Relaxed structures from a DFT study of a regular O atom near the interface of amorphous HfO2 on amorphous InGaZn4O7

They can include metastable forms and reference structures, such as a clean host or a free molecule. Learned potentials proposed many of the starting structures, and made any amorphous part.

A reaction's end (Ga11HHf40In11O157Zn44, charge +1), relaxed in r2SCAN:
264
Lattice="11 0 0 0 11 0 0 0 26.5684" pbc="T T T"
O 4.343 8.659 0.107
O 2.93 6.5 0.637
O 10.943 7.14 0.58
In 1.46 2.582 0.795
O 9.664 9.507 0.936
O 6.656 8.984 1.045
Zn 0.055 10.851 1.014
Zn 6.104 1.847 1.071
Zn 7.269 7.119 1.172
O 1.821 10.01 1.257
O 1.287 4.524 1.436
O 6.127 5.496 1.406
Zn 2.809 8.397 1.412
O 5.222 0.11 1.583
In 7.939 10.468 1.676
Zn 3.287 0.12 1.92
O 10.851 1.61 2.008
Zn 4.388 6.098 1.957
Zn 10.166 7.928 2.209
O 7.802 1.397 2.415
O 2.623 1.902 2.408
O 5.528 2.869 2.707
O 8.868 4.112 2.681
Zn 6.875 4.264 2.733
Zn 5.428 9.227 2.739
Ga 9.308 2.359 2.806
O 8.405 7.282 2.811
O 4.121 7.83 2.889
Zn 1.447 5.192 3.188
Zn 5.657 0.894 3.549
O 3.471 5.404 3.595
Zn 1.001 1.855 3.679
In 3.721 3.245 3.7
O 0.131 6.543 3.652
O 6.972 10.025 3.733
O 4.033 10.621 3.818
O 10.285 9.185 3.921
In 8.999 5.709 4.117
O 1.697 3.554 4.391
O 9.992 1.882 4.527
Zn 8.214 8.702 4.465
O 7.054 4.82 4.634
Ga 3.574 7.027 4.643
O 2.216 8.41 4.722
Zn 10.204 10.951 4.723
Ga 0.424 7.974 4.79
O 1.342 0.355 5.073
O 4.916 2.07 5.086
Ga 2.843 10.127 5.072
H 6.476 10.517 5.301
Zn 6.306 3.324 5.541
O 8.229 7.189 5.673
O 5.041 7.357 5.694
O 10.031 4.981 5.834
Zn 1.026 4.691 5.881
Zn 9.568 3.094 6.096
Zn 6.514 6.109 6.093
O 8.992 10.382 6.115
O 2.38 6.069 6.258
O 6.24 10.739 6.252
Ga 1.188 1.397 6.635
O 0.065 7.878 6.582
Zn 4.638 1.045 6.689
O 7.803 2.42 6.729
Zn 5.378 8.901 6.783
O 3.612 9.91 6.781
O 0.454 3.039 6.912
O 5.367 4.52 6.912
Ga 7.849 0.533 6.965
In 9.438 6.568 7.326
Zn 10.285 9.56 7.398
O 2.823 1.264 7.457
Zn 3.71 5.275 7.493
O 0.09 0.354 7.693
Zn 1.817 7.456 7.672
O 7.661 5.485 7.992
O 5.292 1.908 8.383
In 6.586 3.609 8.428
O 6.364 8.312 8.355
Ga 2.712 10.499 8.435
Zn 0.678 3.9 8.711
O 10.786 5.633 8.693
O 1.48 9.117 8.687
O 7.738 0.251 8.752
O 3.463 6.894 8.849
O 9.438 8.393 8.76
O 2.64 4.153 8.886
Zn 3.381 2.357 9.146
Ga 0.272 0.947 9.44
Zn 4.643 8.331 9.474
In 6.765 6.434 9.616
O 4.215 10.226 9.586
Zn 5.754 0.551 9.658
O 2.061 0.734 9.847
O 10.722 2.622 9.814
In 7.74 9.33 9.809
O 5.369 4.87 10.023
In 0.014 8.975 10.305
Zn 8.297 1.334 10.442
O 7.394 3.101 10.404
Ga 10.335 5.934 10.44
O 10.139 10.893 10.384
In 3.319 5.49 10.464
O 8.483 6.121 10.858
O 6.078 7.979 10.857
O 4.131 2.082 10.977
O 0.617 7.125 11.001
O 6.927 10.972 11.098
Zn 5.609 3.342 11.379
O 8.986 8.869 11.502
In 3.344 10.965 11.516
Zn 8.463 4.265 11.617
O 10.462 4.566 11.698
Zn 10.808 2.633 11.776
O 1.597 9.763 11.89
O 2.323 4.563 12.082
O 3.747 6.881 12.086
Zn 2.097 7.931 12.167
O 9.118 1.596 12.296
Zn 9.456 10.622 12.261
Zn 2.792 2.635 12.384
Zn 8.341 7.386 12.538
Ga 5.194 7.941 12.591
O 4.736 9.735 12.579
O 1.051 1.802 12.964
Zn 6.406 10.775 12.957
Zn 0.587 5.423 13.078
O 5.166 4.004 13.17
O 3.752 0.953 13.421
O 6.595 7.028 13.409
O 8.202 4.095 13.538
Zn 3.496 5.092 13.634
Zn 1.061 10.859 13.69
O 6.565 1.612 13.787
O 1.412 7.093 13.76
Ga 8.298 2.264 13.868
O 9.582 6.648 13.863
O 10.236 9.96 13.898
Zn 6.508 5.091 13.955
Zn 10.769 8.104 14.337
O 7.196 9.591 14.303
O 2.973 3.19 14.396
O 10.946 4.24 14.619
Zn 4.102 10.263 14.584
Hf 4.83 2.238 14.687
O 4.558 8.192 14.699
O 2.212 9.715 14.848
Hf 1.16 2.675 14.989
O 9.337 1.514 15.192
Hf 9.289 5.239 15.315
Hf 2.612 7.705 15.393
Hf 8.782 10.306 15.41
O 3.12 5.744 15.451
Hf 6.547 7.845 15.533
O 1.007 0.84 15.61
O 7.273 5.885 15.6
O 4.78 0.671 16.008
O 5.106 3.757 16.055
O 0.679 7.921 16.144
O 8.5 8.329 16.131
O 8.195 3.744 16.212
O 7.563 0.444 16.579
O 10.289 9.971 16.669
O 1.849 3.297 16.815
Hf 1.349 10.245 16.864
O 5.396 6.562 17.02
O 5.903 9.094 17.031
Hf 3.388 4.637 17.148
O 9.816 5.995 17.086
O 2.951 8.759 17.148
Hf 8.748 2.071 17.224
Hf 6.611 4.715 17.369
Hf 10.158 7.981 17.492
Hf 5.848 0.062 17.674
O 1.953 0.662 18.105
O 10.254 3.494 18.07
Hf 4.492 7.921 18.188
O 10.148 1.007 18.316
O 7.259 2.859 18.334
O 2.982 6.236 18.362
Hf 0.914 2.275 18.515
O 4.898 4.278 18.513
O 0.471 9.28 18.64
O 7.7 5.828 18.736
O 8.811 8.648 18.951
O 4.706 9.886 18.98
O 7.461 0.266 19.052
O 5.098 1.498 19.226
O 2.311 3.799 19.217
Hf 9.585 5.106 19.172
O 0.201 6.704 19.242
Hf 9.321 10.612 19.599
O 5.621 7.409 19.855
Hf 4.183 3.238 20.096
Hf 1.809 5.658 20.096
Hf 7.198 2.003 20.322
Hf 7.662 7.662 20.286
O 8.642 3.634 20.402
Hf 1.095 8.834 20.435
O 0.618 1.978 20.513
Hf 4.372 10.986 20.583
O 2.697 7.54 20.707
O 2.41 10.331 20.688
O 10.931 4.649 20.766
O 8.961 1.135 20.874
O 8.948 6.372 20.965
O 5.896 3.44 21.117
O 10.85 10.351 21.057
O 3.345 1.688 21.197
O 3.515 4.937 21.256
O 8.327 9.517 21.311
O 6.162 0.539 21.478
Hf 10.02 2.752 21.562
Hf 4.684 7.367 21.702
Hf 1.587 0.784 21.907
O 4.758 9.431 21.878
O 10.949 7.938 22.05
O 6.726 7.94 22.177
O 1.373 5.873 22.36
Hf 10.179 5.894 22.494
O 7.819 2.537 22.72
O 5.699 5.89 22.724
Hf 6.656 9.996 22.673
O 1.625 3.067 22.859
Hf 9.956 9.871 22.908
O 10.805 1.12 22.996
Hf 6.486 4.067 22.993
O 1.42 9.72 23.078
O 10.257 3.933 23.23
Hf 2.824 4.526 23.154
O 3.583 7.444 23.401
O 8.252 5.491 23.503
Hf 1.539 7.673 23.459
O 4.569 3.455 23.609
O 8.293 10.871 23.594
O 2.467 0.87 23.809
O 8.867 8.255 23.803
Hf 7.111 7.1 24.136
O 5.702 0.658 24.334
Hf 0.42 2.487 24.514
O 10.95 6.734 24.512
O 6.116 8.957 24.529
Hf 7.734 1.51 24.613
O 2.447 5.706 24.803
Hf 4.039 1.871 24.864
Zn 9.066 4.172 24.936
O 10.702 9.767 24.884
O 7.104 3.573 25.008
Hf 1.801 10.419 25.098
O 9.481 2.129 25.182
O 5.602 6.186 25.327
O 2.071 8.394 25.307
O 2.316 2.987 25.453
Hf 3.885 7.184 25.461
Hf 9.834 8.121 25.686
O 10.923 4.155 25.751
O 3.648 0.087 25.911
O 8.144 7.074 25.982
O 0.791 0.957 26.051
Hf 5.546 10.192 26.101
Zn 5.851 4.472 26.265
O 7.24 0.493 26.415
O 4.929 2.765 26.426
Hf 1.067 5.693 26.361

A reaction's end (Ga11HHf40In11O157Zn44, charge +1), relaxed in HSE06:
264
Lattice="11 0 0 0 11 0 0 0 26.5684" pbc="T T T"
O 4.382 8.64 0.084
O 2.944 6.49 0.626
O 10.958 7.116 0.563
In 1.394 2.572 0.829
O 6.76 8.95 0.886
O 9.669 9.476 0.922
O 1.796 9.952 1.03
Zn 0.029 10.836 0.965
Zn 7.338 7.082 1.096
Zn 3.27 0.203 1.307
O 6.133 5.554 1.32
Zn 5.949 1.773 1.393
Zn 2.823 8.382 1.386
O 1.312 4.506 1.452
In 7.952 10.475 1.603
O 5.162 10.96 1.552
O 10.831 1.592 2.01
Zn 4.396 6.072 1.964
Zn 10.144 7.899 2.189
O 7.793 1.384 2.365
O 2.635 1.737 2.408
Zn 5.483 9.13 2.438
O 5.403 3.202 2.559
O 8.864 4.106 2.687
Zn 6.883 4.385 2.703
Ga 9.27 2.351 2.79
O 8.406 7.222 2.787
O 4.132 7.86 2.861
Zn 1.469 5.195 3.194
H 3.501 0.395 3.635
O 3.45 5.423 3.587
O 6.984 9.903 3.568
Zn 0.97 1.811 3.683
In 3.732 3.213 3.661
O 0.096 6.495 3.667
O 10.232 9.16 3.93
In 9.018 5.683 4.129
O 3.904 10.674 4.141
Zn 5.861 0.251 4.397
O 1.738 3.49 4.362
Zn 8.177 8.642 4.423
O 9.958 1.87 4.508
O 7.063 4.874 4.622
Ga 3.564 7.024 4.631
O 2.144 8.37 4.575
Zn 10.093 10.932 4.733
Ga 0.361 7.934 4.79
O 5.01 2.056 4.997
O 1.239 0.295 5.095
Ga 2.622 9.999 5.28
Zn 6.344 3.361 5.5
O 8.267 7.175 5.671
O 5.033 7.403 5.669
Zn 1.045 4.664 5.862
O 10.037 4.947 5.85
Zn 9.55 3.055 6.107
Zn 6.495 6.146 6.079
O 8.85 10.406 6.107
O 2.378 6.084 6.182
O 5.975 10.839 6.378
O 0.075 7.935 6.596
Ga 1.165 1.348 6.653
O 7.749 2.414 6.728
Zn 4.66 1.322 6.757
Zn 5.314 8.946 6.829
O 0.479 3.007 6.902
O 5.336 4.506 6.884
O 3.26 9.456 6.923
Ga 7.649 0.505 6.952
In 9.441 6.56 7.325
O 2.84 1.076 7.357
Zn 10.143 9.575 7.364
Zn 3.69 5.325 7.465
Zn 1.968 7.669 7.583
O 0.059 0.321 7.699
O 7.608 5.538 7.986
In 6.548 3.689 8.441
O 6.249 8.334 8.427
O 5.211 2.039 8.498
Ga 2.663 10.464 8.512
Zn 0.632 3.905 8.707
O 10.68 5.594 8.721
O 9.333 8.403 8.735
O 7.657 0.263 8.754
O 3.454 6.89 8.765
O 2.594 4.168 8.904
O 1.421 9.128 8.861
Zn 3.312 2.384 9.22
Ga 0.242 0.943 9.435
Zn 5.729 0.547 9.613
In 6.747 6.502 9.615
O 4.18 10.254 9.642
Zn 4.551 8.309 9.683
O 2.048 0.825 9.803
O 10.684 2.615 9.805
In 7.661 9.367 9.839
O 5.349 4.949 10.044
In 10.855 8.956 10.255
Zn 8.256 1.376 10.437
O 7.357 3.149 10.405
In 3.294 5.562 10.424
O 10.096 10.916 10.372
Ga 10.289 5.943 10.459
O 8.448 6.123 10.868
O 6.223 8.049 10.93
O 0.508 7.174 11.045
O 6.902 0.037 11.102
O 4.058 2.148 11.054
Zn 5.564 3.395 11.375
O 8.965 8.903 11.492
In 3.347 0.044 11.558
Zn 8.453 4.282 11.625
O 3.737 7.342 11.573
O 10.477 4.586 11.707
Zn 10.771 2.648 11.765
O 1.593 9.941 11.97
Zn 2.022 8.07 12.095
O 2.431 4.74 12.158
Zn 9.465 10.655 12.248
O 9.093 1.63 12.298
Zn 2.757 2.736 12.425
Zn 8.287 7.412 12.52
Ga 5.173 8.025 12.587
O 4.751 9.825 12.625
O 1.034 1.914 12.986
Zn 6.419 10.83 12.961
Zn 0.597 5.492 13.069
O 5.161 4.021 13.205
O 6.53 7.03 13.409
O 3.735 1.003 13.469
O 8.212 4.124 13.55
O 1.457 7.175 13.71
Zn 1.064 10.907 13.714
O 6.572 1.64 13.826
Zn 3.506 5.008 13.812
Ga 8.296 2.299 13.875
O 9.557 6.69 13.866
O 10.217 10 13.891
Zn 6.523 5.104 13.963
Zn 10.764 8.14 14.295
O 7.188 9.592 14.286
O 2.949 3.195 14.454
O 10.956 4.317 14.637
O 4.511 8.154 14.63
Zn 4.086 10.295 14.593
Hf 4.828 2.24 14.709
O 2.218 9.76 14.915
Hf 1.115 2.71 15.014
O 9.334 1.555 15.194
Hf 9.293 5.287 15.337
Hf 2.58 7.735 15.394
Hf 8.759 10.329 15.389
O 3.064 5.772 15.526
Hf 6.527 7.852 15.507
O 0.976 0.867 15.606
O 7.279 5.908 15.607
O 4.784 0.69 16.025
O 5.084 3.788 16.065
O 0.642 7.939 16.113
O 8.478 8.353 16.12
O 8.208 3.783 16.233
O 7.559 0.468 16.562
O 10.265 9.998 16.633
O 1.816 3.313 16.838
Hf 1.324 10.278 16.868
O 5.402 6.571 17.008
O 5.855 9.109 16.97
O 9.827 6.027 17.13
Hf 8.752 2.087 17.22
Hf 3.373 4.626 17.197
O 2.91 8.74 17.179
Hf 6.602 4.718 17.369
Hf 10.117 8.031 17.456
Hf 5.859 0.065 17.671
O 1.949 0.689 18.094
O 10.254 3.503 18.068
Hf 4.492 7.922 18.17
O 10.151 1.025 18.309
O 7.249 2.847 18.321
O 3.01 6.23 18.398
Hf 0.907 2.286 18.533
O 4.904 4.255 18.525
O 0.373 9.356 18.626
O 7.69 5.812 18.749
O 8.78 8.645 18.928
O 7.483 0.252 19.026
O 4.736 9.868 18.964
O 5.098 1.471 19.22
O 2.335 3.79 19.218
Hf 9.566 5.092 19.19
O 0.303 6.816 19.337
Hf 9.352 10.594 19.577
O 5.635 7.413 19.831
Hf 4.197 3.203 20.103
Hf 1.845 5.657 20.116
Hf 7.206 1.966 20.302
Hf 7.672 7.651 20.278
O 8.648 3.612 20.383
Hf 1.059 8.752 20.376
O 0.633 1.973 20.536
O 2.405 10.275 20.64
Hf 4.364 10.942 20.57
O 10.939 4.645 20.74
O 2.708 7.54 20.734
O 8.975 1.106 20.85
O 8.982 6.367 20.935
O 10.867 10.312 21.047
O 5.906 3.381 21.121
O 3.345 1.637 21.193
O 3.575 4.955 21.219
O 8.357 9.496 21.298
O 6.166 0.498 21.439
Hf 10.007 2.714 21.572
Hf 4.713 7.348 21.673
Hf 1.591 0.706 21.876
O 4.748 9.407 21.888
O 10.959 7.924 22.049
O 6.737 7.941 22.15
O 1.399 5.861 22.339
Hf 10.22 5.867 22.463
O 7.87 2.51 22.692
O 5.772 5.861 22.655
Hf 6.653 9.996 22.671
Hf 9.944 9.836 22.878
O 10.841 1.128 22.965
O 1.759 3.144 22.951
Hf 6.553 4.042 22.972
Hf 2.939 4.611 23.144
O 1.452 9.707 23.06
O 10.323 3.911 23.209
O 8.301 5.458 23.45
O 3.601 7.275 23.366
Hf 1.573 7.666 23.414
O 4.632 3.466 23.631
O 8.306 10.852 23.574
O 2.413 0.876 23.821
O 8.88 8.232 23.785
Hf 7.132 7.05 24.09
O 5.72 0.57 24.267
Hf 0.518 2.46 24.491
O 0 6.719 24.492
O 6.112 8.882 24.484
Hf 7.761 1.486 24.636
Hf 4.054 1.88 24.837
O 2.484 5.652 24.842
Zn 9.13 4.123 24.901
O 10.724 9.724 24.858
O 7.164 3.555 24.971
O 9.527 2.101 25.127
Hf 1.774 10.382 25.083
O 2.153 8.372 25.23
O 5.617 6.118 25.259
Hf 3.921 7.146 25.453
O 2.392 2.899 25.575
Hf 9.855 8.076 25.654
O 10.994 4.097 25.757
O 3.666 0.074 25.867
O 8.2 6.977 25.914
O 0.787 0.943 26.046
Hf 5.612 10.164 26.015
O 7.283 0.397 26.346
Zn 5.886 4.388 26.261
O 5.087 2.588 26.382
Hf 1.097 5.665 26.363

A reaction's end (Ga11HHf40In11O157Zn44, charge +1), relaxed in HSE06:
264
Lattice="11 0 0 0 11 0 0 0 26.5684" pbc="T T T"
O 4.434 8.624 0.166
O 10.992 7.097 0.536
O 2.952 6.537 0.638
O 6.89 8.898 0.748
In 1.431 2.507 0.834
O 9.786 9.459 0.868
Zn 7.399 6.99 1.052
Zn 0.217 10.764 1.075
O 1.364 4.481 1.432
O 6.126 5.487 1.355
Zn 2.83 8.405 1.406
Zn 5.943 1.745 1.508
In 8.043 10.456 1.489
O 5.205 10.911 1.517
O 1.894 10.002 1.652
Zn 4.411 6.137 1.942
O 10.871 1.571 2.026
Zn 3.394 0.108 2.189
Zn 10.208 7.87 2.169
Zn 5.586 8.999 2.208
O 7.852 1.338 2.283
O 2.631 1.897 2.451
O 8.875 4.077 2.683
Zn 6.893 4.341 2.724
O 8.471 7.14 2.727
Ga 9.294 2.321 2.762
O 5.512 3.02 2.927
O 4.22 7.883 2.899
Zn 1.396 5.244 3.15
O 7.119 9.719 3.427
In 3.618 3.384 3.593
O 3.419 5.5 3.552
Zn 0.975 1.858 3.724
O 0.1 6.56 3.669
O 10.252 9.179 3.927
In 9.032 5.643 4.128
O 4.004 10.88 4.197
O 1.625 3.612 4.339
Zn 8.295 8.531 4.337
O 9.941 1.873 4.505
Zn 5.859 10.542 4.486
O 7.068 4.85 4.64
Ga 3.592 7.079 4.629
O 2.201 8.432 4.601
H 4.418 1.419 4.723
Zn 10.089 10.945 4.727
Ga 0.416 7.993 4.792
O 1.259 0.339 5.115
Ga 2.717 10.099 5.224
O 4.509 2.252 5.26
Zn 6.217 3.338 5.431
O 8.28 7.151 5.656
O 5.053 7.418 5.692
Zn 1.029 4.699 5.88
O 10.027 4.952 5.862
Zn 9.521 3.06 6.078
Zn 6.51 6.133 6.083
O 8.849 10.445 6.118
O 2.377 6.115 6.195
O 5.967 10.857 6.391
O 0.077 7.959 6.591
Ga 1.159 1.353 6.684
O 7.676 2.43 6.674
Zn 4.648 1.224 6.929
O 0.455 3.009 6.906
O 5.328 4.513 6.872
O 3.269 9.525 6.927
Ga 7.653 0.537 6.958
Zn 5.214 8.888 6.951
In 9.441 6.575 7.325
Zn 10.13 9.589 7.364
O 2.802 1.103 7.477
Zn 3.684 5.331 7.464
Zn 1.965 7.682 7.579
O 0.064 0.314 7.73
O 7.595 5.563 7.989
In 6.549 3.706 8.421
O 6.246 8.349 8.472
O 5.217 2.059 8.566
Ga 2.635 10.47 8.555
Zn 0.609 3.904 8.703
O 10.667 5.6 8.724
O 9.328 8.413 8.736
O 7.637 0.289 8.759
O 3.469 6.911 8.764
O 2.573 4.179 8.912
O 1.427 9.112 8.886
Zn 3.275 2.393 9.254
Ga 0.225 0.946 9.462
In 6.738 6.512 9.635
Zn 5.716 0.577 9.698
O 4.169 10.269 9.67
O 10.655 2.618 9.81
Zn 4.536 8.323 9.757
In 7.664 9.384 9.849
O 2.015 0.817 9.885
O 5.336 4.963 10.042
In 10.849 8.958 10.27
Zn 8.264 1.399 10.433
O 7.354 3.166 10.398
In 3.281 5.577 10.418
O 10.065 10.913 10.377
Ga 10.28 5.945 10.462
O 8.441 6.126 10.876
O 0.504 7.17 11.049
O 6.228 8.057 10.965
O 6.925 0.043 11.127
O 4.055 2.153 11.07
Zn 5.557 3.415 11.366
O 8.964 8.897 11.499
In 3.312 0.047 11.588
Zn 8.444 4.287 11.634
O 3.733 7.358 11.577
O 10.469 4.59 11.712
Zn 10.763 2.656 11.773
O 1.562 9.927 11.989
Zn 2.01 8.064 12.108
O 2.425 4.753 12.155
O 9.088 1.64 12.305
Zn 9.44 10.659 12.253
Zn 2.75 2.751 12.427
Zn 8.271 7.413 12.529
Ga 5.165 8.034 12.617
O 4.741 9.836 12.631
O 1.03 1.92 12.985
Zn 6.408 10.835 12.977
Zn 0.586 5.499 13.073
O 5.157 4.026 13.202
O 6.519 7.026 13.43
O 3.718 1.004 13.484
O 8.206 4.129 13.559
O 1.446 7.175 13.724
Zn 1.042 10.906 13.726
O 6.565 1.646 13.832
Zn 3.504 5.019 13.803
Ga 8.291 2.305 13.882
O 9.549 6.692 13.874
O 10.2 10.002 13.893
Zn 6.516 5.099 13.981
Zn 10.753 8.144 14.301
O 7.179 9.59 14.288
O 2.944 3.207 14.452
O 10.95 4.321 14.64
O 4.499 8.162 14.631
Zn 4.076 10.301 14.608
Hf 4.821 2.246 14.707
O 2.207 9.761 14.923
Hf 1.109 2.714 15.008
O 9.33 1.559 15.198
Hf 9.29 5.292 15.348
Hf 2.569 7.739 15.409
Hf 8.748 10.332 15.389
O 3.069 5.779 15.517
Hf 6.519 7.851 15.519
O 0.967 0.871 15.6
O 7.279 5.909 15.621
O 4.776 0.701 16.03
O 5.089 3.796 16.059
O 0.632 7.943 16.12
O 8.47 8.356 16.123
O 8.207 3.784 16.236
O 7.548 0.478 16.552
O 10.254 10.004 16.632
O 1.812 3.322 16.831
Hf 1.315 10.29 16.873
O 5.398 6.583 17.012
O 5.843 9.118 16.965
O 9.825 6.034 17.144
Hf 8.745 2.088 17.226
Hf 3.374 4.628 17.183
O 2.899 8.754 17.19
Hf 6.601 4.722 17.376
Hf 10.107 8.041 17.461
Hf 5.858 0.072 17.666
O 1.948 0.709 18.078
O 10.252 3.511 18.065
Hf 4.481 7.926 18.182
O 10.156 1.034 18.304
O 7.248 2.863 18.328
O 3.001 6.231 18.367
Hf 0.908 2.305 18.525
O 4.9 4.261 18.519
O 0.346 9.382 18.636
O 7.687 5.819 18.76
O 8.763 8.654 18.922
O 7.498 0.275 19.011
O 4.756 9.871 18.965
O 5.104 1.48 19.218
O 2.337 3.8 19.215
Hf 9.562 5.093 19.195
O 0.321 6.852 19.351
Hf 9.362 10.598 19.562
O 5.631 7.405 19.829
Hf 4.196 3.216 20.099
Hf 1.859 5.675 20.105
Hf 7.208 1.967 20.31
Hf 7.665 7.645 20.27
O 8.655 3.614 20.378
Hf 1.072 8.758 20.37
O 0.633 1.989 20.527
O 2.404 10.301 20.555
Hf 4.365 10.953 20.556
O 10.951 4.66 20.738
O 2.747 7.562 20.662
O 8.982 1.101 20.85
O 9.002 6.383 20.928
O 10.874 10.322 21.046
O 5.904 3.389 21.123
O 3.339 1.651 21.176
O 3.591 4.988 21.2
O 8.344 9.49 21.289
O 6.169 0.495 21.436
Hf 10.007 2.715 21.574
Hf 4.698 7.352 21.669
Hf 1.594 0.703 21.831
O 4.737 9.413 21.872
O 6.726 7.926 22.142
O 10.956 7.974 22.074
O 1.415 5.931 22.324
Hf 10.245 5.867 22.451
O 7.872 2.514 22.674
O 5.722 5.856 22.697
Hf 6.624 9.984 22.672
Hf 9.888 9.839 22.837
O 10.86 1.137 22.95
O 1.753 3.271 22.978
Hf 6.551 4.042 22.973
O 1.649 9.728 22.981
Hf 2.989 4.679 23.149
O 10.31 3.923 23.201
O 8.271 5.455 23.411
O 3.572 7.283 23.36
Hf 1.548 7.716 23.45
O 8.284 10.855 23.553
O 4.633 3.467 23.672
O 2.395 1.004 23.774
O 8.821 8.256 23.805
Hf 7.119 7.037 24.094
O 5.727 0.608 24.267
Hf 0.551 2.472 24.476
O 10.994 6.705 24.478
O 6.026 8.861 24.466
Hf 7.779 1.49 24.625
O 10.809 9.622 24.709
Hf 4.069 1.887 24.909
Zn 9.137 4.132 24.897
O 2.517 5.675 24.87
O 7.167 3.547 24.969
Hf 1.849 10.444 24.957
O 9.553 2.097 25.102
O 5.618 6.129 25.305
O 2.185 8.438 25.266
Hf 3.935 7.195 25.456
O 2.393 2.897 25.605
Hf 9.869 8.062 25.632
O 10.995 4.094 25.743
O 3.666 0.011 25.765
O 8.258 6.869 25.879
O 0.825 0.853 26.047
Hf 5.588 10.192 25.999
Zn 5.888 4.376 26.247
O 7.302 0.368 26.29
Hf 1.119 5.632 26.363
O 5.087 2.593 26.495
